Relaxed crystal structures

B4AsP3 (P3m1), relaxed in r2SCAN+rVV10:
{"group": "P3m1", "cell": {"a": 3.231, "c": 21.442}, "sites": [["B", "1b", "1/3", "2/3", 0], ["As", "1b", "1/3", "2/3", 0.0974], ["B", "1c", "2/3", "1/3", 0.1314], ["As", "1c", "2/3", "1/3", 0.2277], ["B", "1b", "1/3", "2/3", 0.2623], ["P", "1b", "1/3", "2/3", 0.3539], ["B", "1c", "2/3", "1/3", 0.3846], ["P", "1c", "2/3", "1/3", 0.477], ["B", "1b", "1/3", "2/3", 0.5078], ["P", "1b", "1/3", "2/3", 0.6002], ["B", "1c", "2/3", "1/3", 0.631], ["P", "1c", "2/3", "1/3", 0.7234], ["B", "1b", "1/3", "2/3", 0.7542], ["P", "1b", "1/3", "2/3", 0.8466], ["B", "1c", "2/3", "1/3", 0.8774], ["P", "1c", "2/3", "1/3", 0.97]]}

SiBCP (P3m1), relaxed in r2SCAN+rVV10:
{"group": "P3m1", "cell": {"a": 3.13, "c": 5.283}, "sites": [["B", "1b", "1/3", "2/3", 0], ["C", "1b", "1/3", "2/3", 0.3205], ["Si", "1c", "2/3", "1/3", 0.429], ["P", "1c", "2/3", "1/3", 0.8617]]}

B14As3P11 (P3m1), relaxed in r2SCAN+rVV10:
{"group": "P3m1", "cell": {"a": 3.225, "c": 37.459}, "sites": [["B", "1b", "1/3", "2/3", 0], ["As", "1b", "1/3", "2/3", 0.0557], ["B", "1c", "2/3", "1/3", 0.0752], ["As", "1c", "2/3", "1/3", 0.1304], ["B", "1b", "1/3", "2/3", 0.1499], ["As", "1b", "1/3", "2/3", 0.2051], ["B", "1c", "2/3", "1/3", 0.2249], ["P", "1c", "2/3", "1/3", 0.2773], ["B", "1b", "1/3", "2/3", 0.2949], ["P", "1b", "1/3", "2/3", 0.3478], ["B", "1c", "2/3", "1/3", 0.3654], ["P", "1c", "2/3", "1/3", 0.4183], ["B", "1b", "1/3", "2/3", 0.436], ["P", "1b", "1/3", "2/3", 0.4889], ["B", "1c", "2/3", "1/3", 0.5065], ["P", "1c", "2/3", "1/3", 0.5594], ["B", "1b", "1/3", "2/3", 0.5771], ["P", "1b", "1/3", "2/3", 0.63], ["B", "1c", "2/3", "1/3", 0.6476], ["P", "1c", "2/3", "1/3", 0.7005], ["B", "1b", "1/3", "2/3", 0.7182], ["P", "1b", "1/3", "2/3", 0.7711], ["B", "1c", "2/3", "1/3", 0.7887], ["P", "1c", "2/3", "1/3", 0.8416], ["B", "1b", "1/3", "2/3", 0.8592], ["P", "1b", "1/3", "2/3", 0.9122], ["B", "1c", "2/3", "1/3", 0.9298], ["P", "1c", "2/3", "1/3", 0.9828]]}

BeSiP2 (Pna21), relaxed in r2SCAN+rVV10:
{"group": "Pna2_1", "cell": {"a": 6.216, "b": 7.19, "c": 5.947}, "sites": [["Be", "4a", 0.0854, 0.1245, 0], ["Si", "4a", 0.0819, 0.6255, -0.0006], ["P", "4a", 0.0797, 0.1177, 0.3663], ["P", "4a", 0.0858, 0.6325, 0.3803]]}

B14As3P11 (C2), relaxed in r2SCAN+rVV10:
{"group": "C2", "cell": {"a": 16.519, "b": 4.582, "c": 10.245, "beta": 119.75}, "sites": [["As", "2a", 0, 0, 0], ["As", "4c", 0.8563, -0.0006, 0.2848], ["P", "2b", 0, 0.4989, 0.5], ["P", "4c", 0.1433, 0.501, 0.2158], ["P", "4c", 0.286, -0.0002, 0.4307], ["P", "4c", 0.4276, 0.4982, 0.6423], ["P", "4c", 0.571, -0.0006, 0.8563], ["P", "4c", 0.7141, 0.4998, 0.0714], ["B", "4c", 0.8203, 0.2478, 0.6064], ["B", "4c", 0.9635, 0.7422, 0.8163], ["B", "4c", 0.1102, 0.2594, 0.0363], ["B", "4c", 0.2468, 0.7612, 0.2505], ["B", "4c", 0.3937, 0.2421, 0.4688], ["B", "4c", 0.5326, 0.7545, 0.6774], ["B", "4c", 0.6791, 0.24, 0.8984]]}

B14As3P11 (P-4m2), relaxed in r2SCAN+rVV10:
{"group": "P-4m2", "cell": {"a": 3.241, "c": 32.088}, "sites": [["As", "1a", 0, 0, 0], ["As", "2f", 0.5, 0.5, 0.0758], ["P", "2e", 0, 0, 0.1487], ["P", "2f", 0.5, 0.5, 0.219], ["P", "2e", 0, 0, 0.2893], ["P", "2f", 0.5, 0.5, 0.3595], ["P", "2e", 0, 0, 0.4298], ["P", "1c", 0.5, 0.5, 0.5], ["B", "2g", 0, 0.5, 0.0379], ["B", "2g", 0, 0.5, 0.8858], ["B", "2g", 0, 0.5, 0.1839], ["B", "2g", 0, 0.5, 0.7459], ["B", "2g", 0, 0.5, 0.3244], ["B", "2g", 0, 0.5, 0.6054], ["B", "2g", 0, 0.5, 0.4649]]}

B14As3P11 (R3m), relaxed in r2SCAN+rVV10:
{"group": "R3m", "cell": {"a": 3.237, "c": 111.411}, "sites": [["B", "3a", 0, 0, 0], ["As", "3a", 0, 0, 0.0188], ["B", "3a", 0, 0, 0.3586], ["As", "3a", 0, 0, 0.3772], ["B", "3a", 0, 0, 0.0504], ["As", "3a", 0, 0, 0.069], ["B", "3a", 0, 0, 0.4089], ["P", "3a", 0, 0, 0.4266], ["B", "3a", 0, 0, 0.0991], ["P", "3a", 0, 0, 0.1167], ["B", "3a", 0, 0, 0.7892], ["P", "3a", 0, 0, 0.8068], ["B", "3a", 0, 0, 0.4793], ["P", "3a", 0, 0, 0.4969], ["B", "3a", 0, 0, 0.1694], ["P", "3a", 0, 0, 0.187], ["B", "3a", 0, 0, 0.8595], ["P", "3a", 0, 0, 0.8771], ["B", "3a", 0, 0, 0.5496], ["P", "3a", 0, 0, 0.5672], ["B", "3a", 0, 0, 0.2397], ["P", "3a", 0, 0, 0.2573], ["B", "3a", 0, 0, 0.9298], ["P", "3a", 0, 0, 0.9474], ["B", "3a", 0, 0, 0.6199], ["P", "3a", 0, 0, 0.6375], ["B", "3a", 0, 0, 0.31], ["P", "3a", 0, 0, 0.3276]]}
